Relaxed point defects in Ba5P3O13Cu (P63/m)

Each is one defect in a periodic cell, named by the atoms that it adds and removes. Nearby atoms may have rearranged, and its site needn't be the most stable one. Unless it was free, the lattice is the bulk crystal's, which may come from another functional.

O in place of one Ba atom (Ba19Cu4O53P12, charge -4), loosely relaxed in r2SCAN:
88
Lattice="-5.1856 8.9818 0 -10.3713 0 0 0 0 15.1677" pbc="T T T"
Ba -5.053 2.915 0.06
O -9.1 3.161 0.613
O -8.987 8.123 0.602
O -6.201 8.894 0.585
O -13.261 6.578 0.794
O -11.902 4.661 1.653
O -4.09 4.639 1.823
O -8.641 5.288 1.822
Ba -7.981 0.267 1.85
O -6.971 3.383 1.912
P -8.469 3.751 1.869
P -13.172 5.481 1.893
Ba -6.358 6.817 1.867
P -9.608 8.537 1.942
O -4.774 1.048 1.973
O -10.92 7.724 2.057
O -9.156 3.256 3.148
O -14.917 8.112 3.12
O -8.705 8.124 3.119
O -13.027 6.068 3.305
Ba -5.04 3.033 3.737
Ba -10.432 5.749 3.74
Cu -10.439 0.127 4.352
O -7.221 0.79 4.471
O -6.246 5.985 4.54
O -2.479 2.394 4.613
Ba -14.12 6.864 5.471
Ba -9.123 2.565 5.631
O -6.806 3.807 5.649
Ba -8.048 8.813 5.572
P -6.414 0.382 5.701
O -5.08 1.158 5.718
P -6.931 5.344 5.738
O -11.308 7.845 5.717
P -2.421 3.339 5.802
O -11.505 4.2 5.812
O -3.668 4.266 5.752
O -8.435 5.715 5.783
O -0.472 0.676 6.023
O -7.197 0.812 6.965
O -6.209 5.785 7.025
O -2.562 2.55 7.122
Ba -10.446 6.034 7.535
Ba -5.205 3.061 7.604
Cu -0.129 0.138 7.662
O -9.437 3.221 8.232
O -13.248 6.629 8.205
O -8.429 8.189 8.214
Ba -1.466 2.268 9.437
O -8.669 5.26 9.447
O -5.215 8.927 9.443
Ba -7.683 0.194 9.466
O -4.255 1.183 9.451
O -7.23 3.188 9.492
P -8.679 3.716 9.473
O -4.083 4.78 9.47
O -11.929 4.923 9.471
P -13.245 5.738 9.46
Ba -6.393 6.601 9.502
O -10.561 7.913 9.469
P -9.192 8.644 9.473
O -9.452 3.268 10.724
O -13.241 6.636 10.712
O -8.42 8.208 10.729
Cu -10.2 0.041 11.227
Ba -5.12 2.974 11.335
Ba -10.346 6.063 11.396
O -2.325 2.519 11.837
O -6.893 0.924 11.884
O -6.091 5.797 11.985
O -9.51 0.092 12.842
O -11.549 4.388 13.129
P -6.278 0.407 13.2
P -2.309 3.323 13.154
O -6.79 3.762 13.24
O -3.668 4.067 13.226
P -6.833 5.307 13.246
O -8.313 5.77 13.228
O -11.332 7.846 13.191
O -4.875 1.058 13.278
Ba -9.11 2.582 13.3
Ba -13.958 6.637 13.376
Ba -7.78 8.797 13.599
O -2.19 2.382 14.325
O -7.086 0.88 14.412
Cu -10.231 0.054 14.501
O -6.09 5.813 14.476
Ba -10.439 5.93 15.158

O in place of one Ba atom (Ba19Cu4O53P12, charge -1, atomic moments summing to 1 μB), loosely relaxed in r2SCAN:
88
Lattice="-5.1856 8.9818 0 -10.3713 0 0 0 0 15.1677" pbc="T T T"
Ba -4.912 3.009 0.086
O -9.162 3.144 0.597
O -8.612 8.098 0.591
O -13.366 6.729 0.662
O -0.779 0.526 1.458
O -12.09 4.911 1.84
Ba -7.59 0.259 1.865
O -4.649 0.99 1.853
O -6.99 3.268 1.877
P -8.494 3.647 1.879
O -4.246 4.919 1.904
O -8.638 5.198 1.889
P -13.34 5.789 1.895
Ba -6.467 6.667 1.865
O -10.669 7.641 1.899
P -9.379 8.502 1.865
O -15.367 8.925 2.388
O -9.174 3.123 3.144
O -8.55 8.14 3.11
O -13.287 6.667 3.17
Ba -4.925 2.98 3.679
Ba -10.47 5.774 3.773
Cu -10.449 0.168 4.133
O -7.254 0.67 4.479
O -6.163 6.056 4.484
O -2.298 2.286 4.561
O -6.751 3.828 5.517
O -5.052 1.101 5.615
Ba -7.976 8.768 5.623
P -6.38 0.316 5.688
Ba -9.046 2.502 5.656
P -2.294 3.24 5.75
O -3.546 4.161 5.675
P -6.868 5.363 5.66
O -8.364 5.75 5.714
Ba -14.091 6.809 5.675
O -11.264 7.782 5.727
O -11.401 4.131 5.79
O -10.445 0.132 5.93
O -7.116 0.786 6.962
O -2.437 2.413 7.049
O -6.132 5.762 6.959
Ba -10.375 5.972 7.542
Ba -5.171 3.009 7.556
Cu -10.421 0.09 7.722
O -9.407 3.174 8.219
O -13.301 6.63 8.232
O -8.414 8.191 8.205
O -10.375 0.027 9.536
Ba -7.661 0.18 9.47
O -4.29 1.16 9.465
Ba -1.502 2.3 9.463
O -7.191 3.124 9.474
P -8.643 3.647 9.468
O -4.093 4.735 9.468
O -11.949 4.927 9.464
O -8.635 5.193 9.466
P -13.278 5.721 9.476
Ba -6.385 6.572 9.465
O -10.548 7.861 9.461
P -9.203 8.625 9.457
O -9.416 3.179 10.714
O -13.29 6.61 10.735
O -8.41 8.184 10.705
Cu -0.071 0.107 11.347
Ba -5.144 3.023 11.367
Ba -10.383 5.962 11.384
O -2.424 2.419 11.886
O -7.106 0.778 11.964
O -6.106 5.789 11.975
O -10.42 0.141 13.146
P -6.365 0.321 13.238
P -2.27 3.237 13.19
O -11.366 4.109 13.157
O -8.343 5.755 13.207
O -11.226 7.791 13.203
O -5.049 1.123 13.314
Ba -9.011 2.502 13.262
O -3.508 4.174 13.275
P -6.848 5.364 13.26
Ba -14.095 6.856 13.305
Ba -8.015 8.748 13.269
O -6.732 3.828 13.382
O -7.249 0.66 14.443
O -2.287 2.267 14.37
O -6.144 6.026 14.453
Cu -0.332 0.386 14.913
Ba -10.437 5.791 15.154

O in place of one Ba atom (Ba19Cu4O53P12, charge -3, atomic moments summing to 0.9 μB), loosely relaxed in r2SCAN:
88
Lattice="-5.1856 8.9818 0 -10.3713 0 0 0 0 15.1677" pbc="T T T"
Ba -4.936 2.961 0.09
O -9.131 3.289 0.525
O -8.663 8.172 0.592
O -13.322 6.627 0.758
O -0.219 0.366 1.382
O -11.942 4.706 1.589
O -6.978 3.292 1.824
P -8.453 3.75 1.814
O -8.547 5.298 1.831
Ba -7.858 0.246 1.899
O -4.653 1.042 1.906
O -4.116 4.725 1.896
P -13.183 5.554 1.874
Ba -6.351 6.85 1.868
O -10.737 7.701 1.875
P -9.439 8.543 1.874
O -9.151 3.242 3.081
O -8.621 8.132 3.113
O -14.889 8.051 3.161
O -12.951 6.191 3.257
Ba -5.059 2.998 3.723
Ba -10.397 5.764 3.696
Cu -10.39 0.062 4.393
O -7.195 0.794 4.455
O -6.232 5.932 4.464
O -2.455 2.351 4.588
Ba -14.083 6.793 5.507
Ba -9.125 2.574 5.594
Ba -8.032 8.805 5.596
P -6.409 0.372 5.696
O -5.07 1.139 5.723
O -6.807 3.802 5.65
O -3.669 4.216 5.709
P -6.918 5.343 5.691
O -8.418 5.728 5.743
O -11.312 7.833 5.706
P -2.408 3.306 5.767
O -11.509 4.193 5.769
O -0.424 0.633 6.043
O -7.209 0.803 6.944
O -6.18 5.826 6.956
O -2.539 2.527 7.096
Ba -10.449 6.001 7.513
Ba -5.2 3.047 7.597
Cu -0.094 0.134 7.703
O -9.439 3.199 8.217
O -13.283 6.619 8.211
O -8.434 8.218 8.223
Ba -7.684 0.185 9.439
Ba -1.485 2.257 9.434
O -8.668 5.232 9.435
O -4.326 1.172 9.481
O -7.229 3.16 9.486
P -8.679 3.686 9.46
O -4.118 4.77 9.477
O -11.967 4.9 9.457
P -13.278 5.726 9.465
Ba -6.397 6.598 9.451
O -10.571 7.871 9.458
P -9.228 8.639 9.472
O -15.501 8.911 9.487
O -9.45 3.235 10.714
O -13.264 6.615 10.725
O -8.444 8.206 10.726
Cu -10.377 0.052 11.272
Ba -5.166 3.025 11.376
Ba -10.397 5.98 11.361
O -2.435 2.491 11.838
O -7.07 0.842 11.935
O -6.096 5.722 11.938
O -10.385 0.101 13.044
O -11.418 4.189 13.137
O -8.338 5.777 13.144
P -6.363 0.339 13.215
P -2.303 3.289 13.159
P -6.853 5.354 13.233
O -11.285 7.798 13.154
O -5.017 1.088 13.301
Ba -9.085 2.48 13.278
O -3.565 4.191 13.252
Ba -7.896 8.791 13.321
O -6.771 3.819 13.386
Ba -14.062 6.831 13.355
O -2.306 2.302 14.315
O -7.242 0.681 14.418
O -6.155 6.045 14.407
Cu -10.434 0.199 14.852
Ba -10.361 5.883 15.122

O in place of one Cu atom (Ba20Cu3O53P12, charge -1), loosely relaxed in r2SCAN:
88
Lattice="-5.1856 8.9818 0 -10.3713 0 0 0 0 15.1677" pbc="T T T"
Ba -5.179 3.011 0.028
O -9.439 3.207 0.71
O -13.28 6.563 0.668
O -8.424 8.193 0.701
Ba -7.843 0.161 1.846
Ba -1.397 2.09 1.819
Ba -6.316 6.716 1.845
O -4.269 1.179 1.917
O -7.217 3.102 1.923
P -8.642 3.693 1.938
O -4.092 4.699 1.917
O -11.934 4.821 1.862
O -8.589 5.235 1.893
P -13.242 5.641 1.905
O -10.611 7.906 1.883
P -9.249 8.632 1.927
O -15.55 8.977 2.233
O -9.416 3.28 3.203
O -13.204 6.524 3.169
O -8.508 8.172 3.197
Ba -5.186 2.988 3.757
Ba -10.379 5.979 3.813
Cu -15.545 8.966 4
O -7.156 0.754 4.437
O -2.247 2.378 4.442
O -6.128 5.799 4.428
P -6.353 0.341 5.682
O -4.999 1.09 5.663
Ba -9.177 2.404 5.69
P -2.297 3.282 5.686
O -6.915 3.77 5.669
O -3.627 4.073 5.664
O -11.48 4.27 5.714
P -6.886 5.317 5.677
O -8.331 5.862 5.713
Ba -14.049 6.705 5.681
O -11.287 7.799 5.716
Ba -7.874 8.798 5.693
O -5.185 8.97 5.807
O -7.115 0.805 6.942
O -6.099 5.754 6.931
O -2.307 2.397 6.951
Ba -5.173 2.986 7.589
Ba -10.379 5.964 7.579
Cu -5.149 8.913 7.581
O -13.189 6.562 8.226
O -8.416 8.154 8.237
O -9.434 3.15 8.252
O -5.116 8.845 9.359
Ba -7.618 0.169 9.476
O -4.262 1.15 9.466
Ba -1.466 2.196 9.495
O -7.205 3.118 9.485
P -8.672 3.608 9.512
O -4.089 4.736 9.466
O -11.935 4.842 9.522
O -8.688 5.156 9.533
P -13.237 5.68 9.491
Ba -6.424 6.489 9.468
O -10.527 7.851 9.524
P -9.179 8.61 9.498
O -13.252 6.589 10.736
O -8.367 8.205 10.74
O -9.421 3.096 10.754
Cu -5.136 8.89 11.135
Ba -5.142 3.005 11.348
Ba -10.389 5.966 11.443
O -7.145 0.759 12.042
O -2.407 2.484 11.977
O -6.136 5.884 12.055
O -0.282 0.458 12.784
O -6.879 3.79 13.213
P -6.331 0.346 13.284
O -4.983 1.1 13.253
P -2.341 3.335 13.26
O -11.466 4.248 13.276
O -3.63 4.193 13.305
P -6.89 5.333 13.283
O -8.35 5.838 13.309
Ba -14.14 6.867 13.318
O -11.271 7.803 13.302
Ba -9.125 2.396 13.411
Ba -7.856 8.79 13.369
O -5.163 8.926 14.172
O -7.093 0.803 14.54
O -2.353 2.404 14.488
O -6.124 5.752 14.547
Ba -10.378 5.981 15.163

O in place of one Cu atom (Ba20Cu3O53P12, charge -3), loosely relaxed in r2SCAN:
88
Lattice="-5.1856 8.9818 0 -10.3713 0 0 0 0 15.1677" pbc="T T T"
Ba -10.392 5.92 0.006
O -9.331 3.381 0.61
O -13.182 6.473 0.71
O -8.334 8.232 0.746
Ba -1.109 1.81 1.515
Ba -7.927 0.111 1.773
Ba -6.311 6.621 1.838
O -10.586 7.878 1.818
O -4.274 1.17 1.921
O -7.121 3.274 1.871
P -8.584 3.754 1.897
O -11.932 4.655 1.887
O -4.11 4.674 1.914
P -13.2 5.531 1.928
P -9.242 8.627 1.931
O -8.625 5.294 2.008
O -5.215 8.713 2.493
O -9.341 3.158 3.095
O -13.144 6.388 3.215
O -8.579 8.155 3.24
Ba -5.132 2.943 3.718
Ba -10.435 5.987 3.79
Cu -5.245 8.934 4.185
O -6.131 5.815 4.444
O -7.199 0.772 4.473
O -2.31 2.369 4.473
Ba -9.163 2.473 5.629
P -6.393 0.356 5.707
O -5.034 1.099 5.69
P -2.332 3.293 5.692
O -6.868 3.765 5.661
O -3.638 4.133 5.657
O -11.486 4.248 5.721
P -6.89 5.31 5.676
O -8.354 5.805 5.702
Ba -14.092 6.765 5.673
O -11.325 7.81 5.728
Ba -7.928 8.83 5.679
O -10.497 0.263 5.916
O -6.132 5.771 6.939
O -7.141 0.81 6.977
O -2.393 2.446 6.986
Ba -5.171 2.99 7.587
Ba -10.406 5.976 7.579
Cu -5.181 8.952 7.618
O -9.437 3.203 8.195
O -13.155 6.582 8.187
O -8.467 8.177 8.218
O -15.347 8.675 9.316
O -7.217 3.168 9.447
O -4.109 4.792 9.402
O -4.311 1.16 9.468
Ba -1.466 2.205 9.491
P -8.694 3.632 9.478
O -11.954 4.831 9.472
O -8.731 5.178 9.531
P -13.235 5.709 9.458
Ba -6.454 6.513 9.491
O -10.572 7.855 9.505
P -9.229 8.62 9.486
Ba -7.643 0.193 9.558
O -9.437 3.065 10.691
O -13.23 6.593 10.71
O -8.418 8.195 10.714
Cu -5.317 8.945 11.023
Ba -5.152 3.174 11.351
Ba -10.46 5.941 11.446
O -2.46 2.653 11.876
O -6.206 5.723 11.981
O -7.229 0.591 12.152
O -0.359 0.118 12.708
O -4.94 1.179 13.012
P -2.364 3.407 13.218
O -8.405 5.844 13.241
P -6.211 0.343 13.28
O -6.953 3.756 13.305
O -11.444 4.244 13.287
O -3.616 4.304 13.333
P -6.963 5.296 13.254
O -11.022 7.828 13.328
Ba -7.877 8.771 13.332
Ba -9.253 2.112 13.447
Ba -14.332 7.238 13.537
O -2.392 2.386 14.377
O -6.199 5.844 14.475
O -6.786 0.827 14.609
O -9.712 0.305 15.164
Ba -5.119 2.978 15.165

O in place of one Cu atom (Ba20Cu3O53P12, charge -2, atomic moments summing to 0.9 μB), loosely relaxed in r2SCAN:
88
Lattice="-5.1856 8.9818 0 -10.3713 0 0 0 0 15.1677" pbc="T T T"
Ba -5.189 2.997 0.006
Ba -10.368 5.986 0.002
O -9.423 3.24 0.689
O -13.218 6.529 0.682
O -8.469 8.183 0.679
Ba -7.9 0.137 1.789
Ba -1.367 2.051 1.781
Ba -6.281 6.785 1.773
O -4.286 1.184 1.891
O -7.209 3.095 1.901
P -8.624 3.708 1.922
O -4.072 4.674 1.893
O -11.906 4.782 1.896
O -8.55 5.249 1.894
P -13.213 5.604 1.915
O -10.635 7.912 1.898
P -9.273 8.637 1.913
O -10.366 0.004 2.352
O -9.394 3.294 3.19
O -13.203 6.478 3.184
O -8.516 8.192 3.178
Ba -5.182 2.991 3.722
Ba -10.37 5.985 3.794
Cu -10.366 0.001 4.076
O -7.176 0.752 4.431
O -2.26 2.39 4.431
O -6.129 5.838 4.431
O -5.011 1.102 5.645
O -6.91 3.788 5.642
O -3.635 4.092 5.649
P -6.364 0.348 5.671
Ba -9.172 2.415 5.68
P -2.308 3.293 5.673
O -11.485 4.274 5.711
P -6.884 5.336 5.671
O -8.334 5.872 5.712
Ba -14.062 6.734 5.675
O -11.289 7.806 5.713
Ba -7.883 8.809 5.676
O -0.013 0.005 5.841
O -7.119 0.812 6.936
O -2.33 2.405 6.937
O -6.105 5.755 6.938
Ba -5.184 2.992 7.584
Ba -10.37 5.984 7.592
Cu -15.548 8.979 7.583
O -9.456 3.223 8.234
O -13.224 6.57 8.232
O -8.437 8.17 8.226
O -15.527 8.972 9.326
Ba -7.66 0.164 9.491
O -4.281 1.167 9.453
Ba -1.496 2.235 9.493
O -7.229 3.098 9.46
P -8.676 3.642 9.501
O -4.077 4.708 9.457
O -11.927 4.877 9.52
O -8.641 5.191 9.526
P -13.249 5.684 9.498
Ba -6.386 6.569 9.492
O -10.537 7.865 9.532
P -9.19 8.628 9.495
O -9.436 3.147 10.74
O -13.296 6.585 10.741
O -8.37 8.237 10.733
Cu -15.551 8.975 11.091
Ba -5.188 2.999 11.368
Ba -10.373 5.97 11.441
O -7.052 0.779 11.995
O -2.362 2.497 11.984
O -6.166 5.69 11.988
O -5.21 8.972 12.816
P -6.281 0.338 13.253
O -4.923 1.072 13.259
P -2.345 3.368 13.255
O -7.011 3.726 13.269
O -3.648 4.194 13.278
O -11.481 4.292 13.281
P -6.938 5.267 13.253
O -8.352 5.881 13.274
O -11.261 7.792 13.274
Ba -9.276 2.185 13.391
Ba -14.203 6.923 13.395
Ba -7.667 8.826 13.381
O -7.074 0.793 14.495
O -2.339 2.437 14.484
O -6.136 5.726 14.488
O -15.517 8.976 15.165

O in place of one P atom (Ba20Cu4O53P11, charge -1), loosely relaxed in r2SCAN:
88
Lattice="-5.1856 8.9818 0 -10.3713 0 0 0 0 15.1677" pbc="T T T"
Ba -5.115 2.962 0.049
O -13.303 6.681 0.635
O -8.421 8.014 0.641
O -9.646 3.363 0.697
O -8.904 3.737 1.849
O -8.78 5.144 1.844
Ba -7.688 0.422 1.903
O -4.002 1.103 1.909
Ba -1.531 2.315 1.918
O -6.676 2.793 1.87
O -4.081 4.785 1.884
O -11.95 4.978 1.852
P -13.273 5.775 1.881
Ba -6.398 6.422 1.897
O -10.568 7.96 1.907
P -9.141 8.555 1.902
O -5.266 8.967 1.865
O -13.276 6.649 3.148
O -8.407 8.001 3.146
O -9.824 3.339 3.255
Ba -5.157 2.978 3.739
Cu -5.237 8.978 3.739
Ba -10.441 6.002 3.815
O -7.236 0.689 4.518
O -2.286 2.397 4.485
O -6.116 5.842 4.475
O -0.027 0.025 5.648
P -6.383 0.312 5.734
O -5.029 1.051 5.67
Ba -9.145 2.43 5.651
P -2.291 3.292 5.737
O -6.899 3.802 5.703
P -6.885 5.346 5.711
O -8.334 5.881 5.72
Ba -14.079 6.766 5.668
Ba -7.889 8.796 5.656
O -3.583 4.133 5.751
O -11.438 4.233 5.762
O -11.314 7.771 5.779
O -7.121 0.801 6.999
O -2.317 2.367 6.974
O -6.113 5.804 6.965
Cu -0.017 0.027 7.538
Ba -5.172 2.977 7.594
Ba -10.352 5.966 7.568
O -9.422 3.149 8.247
O -13.279 6.582 8.231
O -8.384 8.201 8.237
O -10.37 0.012 9.445
Ba -7.68 0.153 9.478
O -4.242 1.17 9.498
Ba -1.492 2.246 9.476
O -7.2 3.085 9.491
P -8.646 3.621 9.492
O -4.073 4.694 9.481
O -11.929 4.888 9.481
O -8.62 5.168 9.484
P -13.258 5.681 9.479
Ba -6.366 6.576 9.474
O -10.527 7.877 9.484
P -9.176 8.63 9.489
O -9.417 3.162 10.747
O -13.28 6.582 10.729
O -8.387 8.188 10.738
Cu -10.375 0.04 11.348
Ba -5.159 2.994 11.375
Ba -10.351 5.963 11.389
O -7.129 0.841 11.96
O -2.272 2.372 12.001
O -6.116 5.797 11.995
O -11.337 7.785 13.147
O -10.375 0.047 13.245
P -6.385 0.329 13.211
P -2.246 3.289 13.243
O -3.533 4.137 13.229
O -11.385 4.223 13.238
O -8.337 5.867 13.249
O -5.018 1.046 13.27
Ba -9.121 2.44 13.325
O -6.88 3.806 13.285
P -6.881 5.349 13.258
Ba -14.087 6.774 13.278
Ba -7.866 8.795 13.299
O -7.219 0.701 14.442
O -2.237 2.388 14.492
O -6.111 5.873 14.481
Ba -10.464 6.079 15.12
Cu -0.032 0.004 15.16

O in place of one P atom (Ba20Cu4O53P11, charge -3), loosely relaxed in r2SCAN:
88
Lattice="-5.1856 8.9818 0 -10.3713 0 0 0 0 15.1677" pbc="T T T"
Ba -5.026 3.007 0
Ba -10.272 6.114 0.02
Cu -5.234 8.976 0.069
O -13.376 6.7 0.628
O -8.42 8.404 0.579
O -9.089 2.542 0.692
O -6.916 2.873 1.663
O -12.005 4.925 1.683
O -8.791 5.633 1.728
O -4.141 4.776 1.849
P -13.3 5.734 1.828
Ba -7.745 0.232 1.872
O -4.129 1.363 1.913
O -8.385 2.842 1.914
Ba -6.574 6.449 1.852
O -10.525 8.131 1.916
P -9.146 8.806 1.884
O -5.248 8.867 1.958
Ba -11.666 2.323 2.053
O -13.237 6.555 3.126
O -8.307 8.371 3.097
Ba -5.21 3.065 3.716
O -10.161 3.215 3.72
Ba -10.248 5.71 3.657
Cu -5.28 8.905 3.838
O -7.347 0.592 4.548
O -6.09 5.801 4.489
O -2.502 2.444 4.551
O -5.111 1.127 5.569
Ba -14.014 6.738 5.622
Ba -7.98 8.84 5.622
P -6.399 0.287 5.71
Ba -9.259 2.353 5.68
O -6.978 3.8 5.698
P -6.876 5.342 5.727
P -2.486 3.309 5.812
O -3.803 4.128 5.804
O -8.288 5.96 5.753
O -11.228 7.773 5.758
O -5.29 8.88 5.765
O -11.691 4.288 5.958
O -7.069 0.737 7.029
O -2.54 2.353 7.035
O -6.089 5.734 6.997
Ba -10.356 5.959 7.51
Ba -5.285 2.935 7.602
Cu -5.232 8.95 7.629
O -13.286 6.599 8.225
O -8.391 8.212 8.231
O -9.474 3.169 8.283
Ba -1.504 2.255 9.447
O -10.376 0.018 9.528
Ba -7.68 0.128 9.48
O -4.277 1.151 9.513
O -7.244 3.058 9.511
P -8.676 3.631 9.511
O -4.071 4.694 9.451
O -11.928 4.897 9.465
O -8.606 5.176 9.476
P -13.258 5.683 9.461
Ba -6.367 6.583 9.457
O -10.529 7.846 9.471
P -9.189 8.615 9.484
O -13.286 6.576 10.717
O -8.389 8.173 10.725
O -9.443 3.209 10.776
Ba -5.136 3.027 11.338
Cu -10.376 0.044 11.418
Ba -10.33 5.939 11.397
O -7.076 0.884 11.912
O -6.031 5.757 11.923
O -2.269 2.402 11.955
O -11.202 7.828 13.015
P -6.312 0.349 13.146
O -4.979 1.129 13.221
P -2.211 3.296 13.219
O -6.845 3.813 13.242
O -11.347 4.214 13.207
O -3.5 4.153 13.214
P -6.809 5.357 13.2
O -8.244 5.916 13.167
O -10.363 0.029 13.293
Ba -14.015 6.812 13.294
Ba -7.853 8.832 13.286
Ba -9.089 2.407 13.364
O -7.154 0.622 14.387
O -6.021 5.874 14.408
O -2.21 2.389 14.454

O in place of one P atom (Ba20Cu4O53P11, charge -2, atomic moments summing to 0.9 μB), loosely relaxed in r2SCAN:
88
Lattice="-5.1856 8.9818 0 -10.3713 0 0 0 0 15.1677" pbc="T T T"
Ba -5.106 2.924 0.085
O -9.751 3.555 0.434
O -13.322 6.705 0.627
O -8.408 8.053 0.634
O -8.894 3.825 1.54
O -8.754 5.233 1.675
O -11.955 5.026 1.842
O -5.261 8.959 1.844
Ba -7.687 0.428 1.939
Ba -1.389 2.393 1.95
O -6.604 2.672 1.903
O -4.081 4.79 1.861
P -13.287 5.798 1.873
Ba -6.406 6.412 1.89
O -10.535 8.013 1.936
P -9.096 8.575 1.923
O -3.89 1.121 1.968
O -13.32 6.663 3.14
O -8.356 7.967 3.141
O -9.917 3.223 3.53
Cu -5.241 8.978 3.733
Ba -5.137 2.985 3.753
Ba -10.314 5.831 3.771
O -2.343 2.424 4.52
O -6.103 5.812 4.49
O -7.279 0.616 4.572
Ba -7.908 8.796 5.628
P -6.367 0.259 5.746
O -5.04 1.04 5.653
Ba -9.148 2.379 5.693
O -6.901 3.791 5.74
P -6.864 5.332 5.737
Ba -14.043 6.758 5.651
O -5.237 8.955 5.652
P -2.332 3.298 5.782
O -3.627 4.138 5.816
O -11.496 4.249 5.846
O -8.303 5.891 5.758
O -11.256 7.726 5.765
O -7.068 0.718 7.043
O -2.365 2.349 7.006
O -6.08 5.788 6.986
Cu -0.036 -0.001 7.535
Ba -5.187 2.941 7.604
Ba -10.345 5.959 7.556
O -13.291 6.581 8.239
O -8.376 8.212 8.246
O -9.446 3.167 8.269
O -10.374 0.013 9.438
Ba -7.682 0.13 9.493
O -4.243 1.166 9.524
Ba -1.496 2.25 9.479
O -7.219 3.065 9.501
P -8.654 3.629 9.503
O -4.074 4.68 9.485
O -11.93 4.892 9.486
O -8.6 5.175 9.487
P -13.264 5.674 9.482
Ba -6.355 6.572 9.475
O -10.517 7.871 9.491
P -9.168 8.628 9.501
O -13.295 6.576 10.731
O -8.378 8.182 10.748
O -9.432 3.194 10.762
Cu -10.38 0.038 11.332
Ba -5.174 3 11.398
Ba -10.34 5.961 11.395
O -7.121 0.89 11.942
O -2.309 2.383 11.99
O -6.096 5.766 11.979
O -11.373 7.795 13.08
O -10.379 0.037 13.218
P -6.401 0.337 13.191
P -2.267 3.304 13.233
O -3.566 4.136 13.235
O -11.427 4.257 13.188
O -8.321 5.906 13.214
O -5.027 1.035 13.278
Ba -9.137 2.449 13.314
O -6.887 3.821 13.319
P -6.877 5.363 13.253
Ba -14.091 6.765 13.283
Ba -7.863 8.814 13.321
O -7.245 0.675 14.421
O -2.228 2.405 14.478
O -6.107 5.916 14.461
Cu -0.026 0.003 15.14
Ba -10.484 6.152 15.103

Ba in place of one O atom (Ba21Cu4O51P12, charge +2), loosely relaxed in r2SCAN:
88
Lattice="-5.1856 8.9818 0 -10.3713 0 0 0 0 15.1677" pbc="T T T"
Ba -5.042 3.144 0.114
O -13.274 6.502 0.656
Cu -4.764 7.23 0.705
O -8.34 8.354 0.718
P -8.646 3.476 1.517
O -10.556 7.829 1.775
O -4.458 1.196 1.936
O -7.114 3.328 1.881
O -12.005 4.754 1.916
O -5.255 8.639 1.933
P -9.273 8.678 1.891
O -9.043 4.926 1.993
P -13.257 5.646 1.974
Ba -7.567 0.179 2.061
O -4.159 4.795 2.057
Ba -1.806 2.111 2.224
Ba -6.902 6.35 2.217
O -9.434 2.47 2.453
O -13.132 6.611 3.164
O -8.574 8.272 3.209
Cu -5.23 8.792 3.759
Ba -5.256 3.05 3.899
Ba -10.5 6.083 3.853
O -7.091 0.886 4.459
O -2.503 2.423 4.54
O -6.04 5.795 4.561
Ba -9.211 2.439 5.528
O -0.046 0.055 5.58
O -11.528 4.278 5.62
O -8.342 5.96 5.609
O -6.994 3.83 5.748
Ba -14.095 6.775 5.737
O -11.34 7.878 5.729
P -6.391 0.419 5.758
P -2.38 3.347 5.775
P -6.921 5.372 5.756
Ba -7.927 8.861 5.783
O -5.046 1.163 5.852
O -3.68 4.163 5.854
O -7.278 0.845 6.936
O -2.269 2.441 7
O -6.214 5.827 7.038
Cu -10.371 0.079 7.433
Ba -10.36 6.009 7.526
Ba -5.304 3.078 7.72
O -9.261 3.331 8.024
O -13.311 6.609 8.226
O -8.343 8.287 8.297
O -10.339 0.101 9.243
Ba -7.631 0.186 9.427
P -8.679 3.758 9.369
O -11.916 4.911 9.424
O -8.584 5.298 9.43
O -10.537 7.888 9.421
O -4.317 1.209 9.525
Ba -1.556 2.276 9.457
P -13.232 5.711 9.466
Ba -6.348 6.679 9.515
P -9.21 8.673 9.501
O -4.066 4.75 9.565
O -7.297 3.133 9.687
O -9.68 3.352 10.478
O -13.166 6.629 10.71
O -8.481 8.231 10.788
Cu -10.318 0.18 11.061
Ba -10.359 6.046 11.342
Ba -4.952 2.986 11.448
O -6.879 0.852 11.977
O -2.346 2.37 12.091
O -6.086 6.205 12.189
Ba -8.682 2.709 12.643
O -10.257 0.265 12.837
Ba -13.986 6.957 13.086
O -11.152 4.024 13.242
Ba -7.826 8.791 13.227
P -6.32 0.351 13.329
P -2.121 3.261 13.328
O -6.568 4.03 13.326
O -11.258 7.81 13.291
O -3.314 4.233 13.434
P -6.748 5.561 13.407
O -8.253 5.89 13.451
O -5 1.103 13.577
O -7.367 0.694 14.43
O -2.105 2.349 14.596
O -6.008 6.05 14.695
Ba -10.098 1.166 15.093
Ba -10.463 5.914 15.109
